Relaxed structures: R-3m CaGa2As2(11-20) on Pbcn CaB2O4(101)

2 cells of CaGa2As2(11-20) on 2 of CaB2O4(101), with [1-10-1] along [010]; the film is strained by +1.5% and −3.2% in the plane and +1.3% along its normal. The learned potential PET-MAD placed the film on the substrate, for up to three pairs of terminations. DFT then relaxed up to 6 Å on each side of the interface, with the rest of the substrate held and the rest of the film rigid, and the same atoms of each slab alone.

The interface (48 As, 56 B, 52 Ca, 48 Ga and 112 O atoms), relaxed in r2SCAN+rVV10:
316
Lattice="-8.5528 0 0 -4.2764 -13.1272 0 0 0 57.6" pbc="T T F"
O -9.167 -6.912 7.252
O -4.89 -6.912 7.252
O -7.387 -8.444 7.547
O -3.111 -8.444 7.547
B -7.829 -7.209 7.466
B -3.553 -7.209 7.466
O -7.035 -6.053 7.681
O -2.758 -6.053 7.681
B -9.944 -6.099 8.011
B -5.668 -6.099 8.011
O -5.235 -2.638 8.318
O -0.959 -2.638 8.318
Ca -7.574 -3.892 8.63
Ca -3.297 -3.892 8.63
Ca -11.653 -10.138 8.813
Ca -7.377 -10.138 8.813
O -9.535 -5.292 9.01
O -5.259 -5.292 9.01
B -5.651 -1.584 8.965
B -1.375 -1.584 8.965
O -7.04 -1.441 9.173
O -2.764 -1.441 9.173
B -7.796 -0.334 9.491
B -3.52 -0.334 9.491
O -4.899 -0.549 9.558
O -0.623 -0.549 9.558
O -11.633 -12.232 9.771
O -7.356 -12.232 9.771
O -9.613 -9.965 9.849
O -5.337 -9.965 9.849
B -9.222 -8.819 10.419
B -4.946 -8.819 10.419
O -7.842 -8.668 10.545
O -3.566 -8.668 10.545
O -9.981 -7.775 10.886
O -5.705 -7.775 10.886
O -7.57 -3.937 10.918
O -3.293 -3.937 10.918
B -7.083 -7.628 11.058
B -2.807 -7.628 11.058
Ca -9.729 -11.9 11.239
Ca -5.452 -11.9 11.239
Ca -9.527 -5.275 11.266
Ca -5.25 -5.275 11.266
O -7.518 -6.564 11.695
O -3.242 -6.564 11.695
B -7.132 -2.947 11.671
B -2.856 -2.947 11.671
O -5.75 -2.86 11.891
O -1.473 -2.86 11.891
O -7.888 -1.982 12.329
O -3.612 -1.982 12.329
B -4.995 -1.771 12.285
B -0.718 -1.771 12.285
O -11.684 -11.434 12.56
O -7.407 -11.434 12.56
O -5.433 -0.576 12.659
O -1.157 -0.576 12.659
B -7.838 -10.258 12.995
B -3.561 -10.258 12.995
O -9.224 -10.039 12.961
O -4.948 -10.039 12.961
O -11.362 -9.167 13.419
O -7.086 -9.167 13.419
B -9.976 -9.071 13.618
B -5.699 -9.071 13.618
O -9.54 -5.409 13.608
O -5.264 -5.409 13.608
Ca -7.577 -6.741 13.989
Ca -3.301 -6.741 13.989
Ca -7.39 -0.177 13.989
Ca -3.114 -0.177 13.989
O -9.54 -8.073 14.37
O -5.264 -8.073 14.37
B -9.976 -4.411 14.36
B -5.699 -4.411 14.36
O -7.086 -4.315 14.559
O -2.809 -4.315 14.559
O -9.224 -3.443 15.017
O -4.948 -3.443 15.017
B -7.838 -3.224 14.983
B -3.561 -3.224 14.983
O -9.704 -12.862 15.302
O -5.427 -12.862 15.302
O -7.402 -2.039 15.378
O -3.126 -2.039 15.378
B -9.268 -11.677 15.697
B -4.992 -11.677 15.697
O -12.158 -11.459 15.663
O -7.882 -11.459 15.663
O -10.02 -10.586 16.121
O -5.743 -10.586 16.121
B -11.406 -10.49 16.32
B -7.13 -10.49 16.32
O -7.565 -6.828 16.31
O -3.289 -6.828 16.31
Ca -9.528 -8.16 16.691
Ca -5.252 -8.16 16.691
Ca -5.439 -1.597 16.691
Ca -1.163 -1.597 16.691
O -7.565 -9.492 17.072
O -3.289 -9.492 17.072
B -7.13 -5.83 17.062
B -2.853 -5.83 17.062
O -10.02 -5.734 17.261
O -5.743 -5.734 17.261
O -7.882 -4.862 17.719
O -3.605 -4.862 17.719
B -9.268 -4.644 17.685
B -4.992 -4.644 17.685
O -7.402 -1.154 18.004
O -3.126 -1.154 18.004
O -5.427 -3.458 18.08
O -1.151 -3.458 18.08
B -12.114 -13.096 18.399
B -7.838 -13.096 18.399
O -9.224 -12.878 18.365
O -4.948 -12.878 18.365
O -11.362 -12.005 18.823
O -7.086 -12.005 18.823
B -9.976 -11.909 19.022
B -5.699 -11.909 19.022
O -9.54 -8.247 19.012
O -5.264 -8.247 19.012
Ca -7.577 -9.579 19.393
Ca -3.301 -9.579 19.393
Ca -7.39 -3.016 19.393
Ca -3.114 -3.016 19.393
O -9.54 -10.911 19.774
O -5.264 -10.911 19.774
B -9.976 -7.249 19.764
B -5.699 -7.249 19.764
O -7.086 -7.153 19.963
O -2.809 -7.153 19.963
O -9.224 -6.281 20.421
O -4.948 -6.281 20.421
B -7.838 -6.063 20.387
B -3.561 -6.063 20.387
O -5.447 -2.615 20.734
O -7.403 -4.885 20.81
O -3.129 -4.883 20.806
O -1.169 -2.618 20.752
O -7.901 -1.191 21.012
O -3.621 -1.201 21.045
B -5.007 -1.415 21.079
B -0.731 -1.415 21.087
O -5.763 -0.31 21.441
O -1.483 -0.321 21.485
O -7.566 -9.678 21.706
O -3.268 -9.683 21.722
B -7.143 -0.23 21.67
B -2.869 -0.231 21.702
Ca -9.524 -11.012 22.062
Ca -5.242 -11.042 22.075
Ca -9.738 -4.47 22.139
Ca -5.459 -4.456 22.147
B -2.838 -8.591 22.335
B -7.126 -8.644 22.401
O -11.859 -12.383 22.452
O -7.572 -12.377 22.471
O -10.012 -8.467 22.524
O -5.738 -8.513 22.534
O -3.608 -7.54 22.823
O -7.872 -7.659 23.043
B -4.986 -7.466 23.038
B -9.258 -7.451 23.078
O -3.088 -4.07 23.544
O -9.656 -6.302 23.632
O -7.376 -4.144 23.558
O -5.4 -6.355 23.667
O -4.89 -2.623 23.735
B -7.813 -2.928 23.846
B -3.526 -2.861 23.886
O -9.205 -2.728 23.87
O -7.068 -1.786 24.044
O -9.428 -11.051 24.268
B -5.683 -1.6 24.264
O -5.305 -11.379 24.386
O -2.76 -1.799 24.367
B -1.376 -1.801 24.613
Ca -11.861 -12.668 24.73
Ca -3.172 -6.02 24.72
Ca -7.609 -12.493 24.813
Ca -7.39 -6.07 24.842
O -5.328 -0.487 24.845
B -5.623 -10.212 24.957
O -4.76 -9.152 25.118
B -9.922 -10.446 25.313
O -6.97 -10.065 25.297
B -3.416 -9.178 25.437
O -2.661 -8.08 25.41
O -0.877 -0.932 25.491
O -11.317 -10.444 25.558
B -7.859 -9.178 25.861
O -7.828 -7.885 26.072
O -9.091 -9.839 26.27
Ca -10.034 -7.997 27.3
Ga -5.543 -4.223 27.393
As -6.724 -2.138 27.838
Ca -0.849 -1.009 27.777
As -9.778 -5.272 27.901
As -7.323 -12.275 27.965
As -4.388 -8.86 28.111
Ga -9.064 -10.796 28.469
Ga -3.279 -4.156 28.521
Ga -11.457 -10.6 28.654
As -5.402 -5.511 29.838
Ca -8.026 -3.953 29.818
Ca -5.966 -10.502 29.894
As -8.454 -8.785 29.932
Ga -10.134 -6.758 30.036
As -2.263 -2.365 29.998
Ga -6.132 -1.064 29.959
Ga -3.772 -0.401 29.989
As -12.151 -12.38 30.081
Ga -3.895 -7.514 30.07
Ca -6.982 -7.206 31.925
As -7.494 -12.11 32.013
Ga -11.47 -10.818 32.019
Ga -9.123 -10.18 31.96
As -9.501 -5.51 32.045
Ga -5.053 -4.261 31.976
Ga -2.692 -3.69 32.049
As -6.682 -2.355 32.033
Ca -0.745 -0.722 32.035
As -4.549 -8.898 32.057
As -12.038 -12.179 34.027
Ca -5.997 -10.517 34.026
As -8.512 -8.85 34.026
Ga -3.965 -7.507 34.028
Ga -10.169 -6.958 34.026
As -5.623 -5.616 34.027
Ca -8.135 -3.953 34.026
As -2.098 -2.286 34.026
Ga -6.103 -0.943 34.028
Ga -3.755 -0.394 34.026
As -7.443 -12.132 36.04
Ga -11.449 -10.788 36.042
Ga -9.1 -10.239 36.041
As -4.554 -8.897 36.041
Ca -7.066 -7.235 36.04
As -9.582 -5.568 36.04
Ga -5.034 -4.225 36.042
Ga -2.686 -3.676 36.041
As -6.692 -2.334 36.041
Ca -0.651 -0.671 36.04
As -12.038 -12.179 38.056
Ca -5.997 -10.517 38.054
As -8.512 -8.85 38.054
Ga -3.965 -7.507 38.057
Ga -10.169 -6.958 38.055
As -5.623 -5.616 38.056
Ca -8.135 -3.953 38.054
As -2.098 -2.286 38.054
Ga -6.103 -0.943 38.057
Ga -3.755 -0.394 38.055
As -7.443 -12.132 40.069
Ga -11.449 -10.788 40.071
Ga -9.1 -10.239 40.069
As -4.554 -8.897 40.07
Ca -7.066 -7.235 40.069
As -9.582 -5.568 40.069
Ga -5.034 -4.225 40.071
Ga -2.686 -3.676 40.069
As -6.692 -2.334 40.07
Ca -0.651 -0.671 40.069
As -12.038 -12.179 42.084
Ca -5.997 -10.517 42.083
As -8.512 -8.85 42.083
Ga -3.965 -7.507 42.085
Ga -10.169 -6.958 42.084
As -5.623 -5.616 42.084
Ca -8.135 -3.953 42.083
As -2.098 -2.286 42.083
Ga -6.103 -0.943 42.085
Ga -3.755 -0.394 42.084
As -7.443 -12.132 44.097
Ga -11.449 -10.788 44.1
Ga -9.1 -10.239 44.098
As -4.554 -8.897 44.099
Ca -7.066 -7.235 44.097
As -9.582 -5.568 44.097
Ga -5.034 -4.225 44.1
Ga -2.686 -3.676 44.098
As -6.692 -2.334 44.099
Ca -0.651 -0.671 44.097
As -12.06 -12.174 46.096
Ca -6 -10.513 46.104
As -8.495 -8.852 46.094
Ga -3.983 -7.483 46.088
Ga -10.159 -6.981 46.082
As -5.646 -5.611 46.096
Ca -8.138 -3.95 46.104
As -2.08 -2.288 46.094
Ga -6.121 -0.919 46.088
Ga -3.744 -0.417 46.082
As -7.466 -12.142 48.125
As -4.536 -8.883 48.136
As -9.604 -5.579 48.125
As -6.674 -2.32 48.136
Ga -11.433 -10.87 48.184
Ga -9.125 -10.159 48.181
Ca -7.072 -7.233 48.215
Ga -5.019 -4.306 48.184
Ga -2.711 -3.595 48.181
Ca -0.658 -0.67 48.215
Ga -10.131 -7.315 49.846
Ga -4.01 -7.127 49.836
Ga -3.716 -0.751 49.846
Ga -6.148 -0.563 49.836
Ca -6.01 -10.514 50.031
Ca -8.149 -3.95 50.031
As -12.116 -12.098 50.242
As -8.455 -8.931 50.239
As -5.701 -5.534 50.242
As -2.041 -2.367 50.239

The strained slab of R-3m CaGa2As2(11-20) alone (48 As, 24 Ca and 48 Ga atoms), relaxed in r2SCAN+rVV10:
120
Lattice="-8.5528 0 0 -4.2764 -13.1272 0 0 0 35.84" pbc="T T F"
As -7.335 -12.29 6.741
As -4.588 -8.825 6.74
As -9.474 -5.726 6.741
As -6.726 -2.261 6.74
Ca -7.03 -7.275 6.944
Ca -0.616 -0.712 6.943
Ga -9.031 -10.704 7.131
Ga -11.447 -10.411 7.128
Ga -2.616 -4.141 7.131
Ga -5.032 -3.848 7.128
Ca -5.96 -10.557 8.748
Ca -8.099 -3.993 8.748
As -11.951 -12.194 8.84
As -8.524 -8.919 8.841
Ga -3.909 -7.608 8.805
Ga -10.15 -6.941 8.807
As -5.536 -5.63 8.84
As -2.109 -2.356 8.841
Ga -6.047 -1.045 8.805
Ga -3.736 -0.378 8.807
As -7.383 -12.179 10.876
Ga -11.423 -10.797 10.908
Ga -9.048 -10.315 10.909
As -4.534 -8.932 10.876
Ca -7.028 -7.274 10.888
As -9.521 -5.615 10.876
Ga -5.009 -4.233 10.908
Ga -2.633 -3.751 10.909
As -6.672 -2.368 10.876
Ca -0.613 -0.711 10.888
As -11.997 -12.22 12.886
Ca -5.956 -10.557 12.884
As -8.472 -8.891 12.884
Ga -3.924 -7.547 12.887
Ga -10.129 -6.998 12.885
As -5.583 -5.656 12.886
Ca -8.094 -3.994 12.884
As -2.057 -2.327 12.884
Ga -6.063 -0.984 12.887
Ga -3.714 -0.435 12.885
As -7.403 -12.172 14.899
Ga -11.408 -10.829 14.901
Ga -9.06 -10.28 14.899
As -4.513 -8.938 14.9
Ca -7.025 -7.276 14.899
As -9.541 -5.609 14.899
Ga -4.994 -4.266 14.901
Ga -2.645 -3.717 14.899
As -6.652 -2.375 14.9
Ca -0.611 -0.712 14.899
As -11.997 -12.22 16.914
Ca -5.956 -10.557 16.913
As -8.472 -8.891 16.913
Ga -3.924 -7.547 16.915
Ga -10.129 -6.998 16.914
As -5.583 -5.656 16.914
Ca -8.094 -3.994 16.913
As -2.057 -2.327 16.913
Ga -6.063 -0.984 16.915
Ga -3.714 -0.435 16.914
As -7.403 -12.172 18.927
Ga -11.408 -10.829 18.93
Ga -9.06 -10.28 18.928
As -4.513 -8.938 18.929
Ca -7.025 -7.276 18.927
As -9.541 -5.609 18.927
Ga -4.994 -4.266 18.93
Ga -2.645 -3.717 18.928
As -6.652 -2.375 18.929
Ca -0.611 -0.712 18.927
As -11.997 -12.22 20.943
Ca -5.956 -10.557 20.942
As -8.472 -8.891 20.942
Ga -3.924 -7.547 20.944
Ga -10.129 -6.998 20.942
As -5.583 -5.656 20.943
Ca -8.094 -3.994 20.942
As -2.057 -2.327 20.942
Ga -6.063 -0.984 20.944
Ga -3.714 -0.435 20.942
As -7.403 -12.172 22.956
Ga -11.408 -10.829 22.959
Ga -9.06 -10.28 22.957
As -4.513 -8.938 22.957
Ca -7.025 -7.276 22.956
As -9.541 -5.609 22.956
Ga -4.994 -4.266 22.959
Ga -2.645 -3.717 22.957
As -6.652 -2.375 22.957
Ca -0.611 -0.712 22.956
Ga -3.943 -7.524 24.947
Ga -10.119 -7.022 24.941
Ga -6.081 -0.96 24.947
Ga -3.704 -0.458 24.941
As -12.02 -12.215 24.955
Ca -5.959 -10.554 24.963
As -8.454 -8.893 24.953
As -5.605 -5.651 24.955
Ca -8.098 -3.99 24.963
As -2.04 -2.329 24.953
As -7.426 -12.183 26.984
Ga -11.393 -10.91 27.042
Ga -9.085 -10.199 27.04
As -4.495 -8.924 26.994
As -9.564 -5.62 26.984
Ga -4.978 -4.347 27.042
Ga -2.67 -3.636 27.04
As -6.633 -2.361 26.994
Ca -7.032 -7.274 27.074
Ca -0.617 -0.711 27.074
Ga -10.09 -7.355 28.704
Ga -3.969 -7.168 28.695
Ga -3.675 -0.792 28.704
Ga -6.107 -0.604 28.695
Ca -5.97 -10.555 28.889
Ca -8.108 -3.991 28.889
As -12.075 -12.139 29.101
As -8.415 -8.972 29.098
As -5.661 -5.575 29.101
As -2 -2.408 29.098
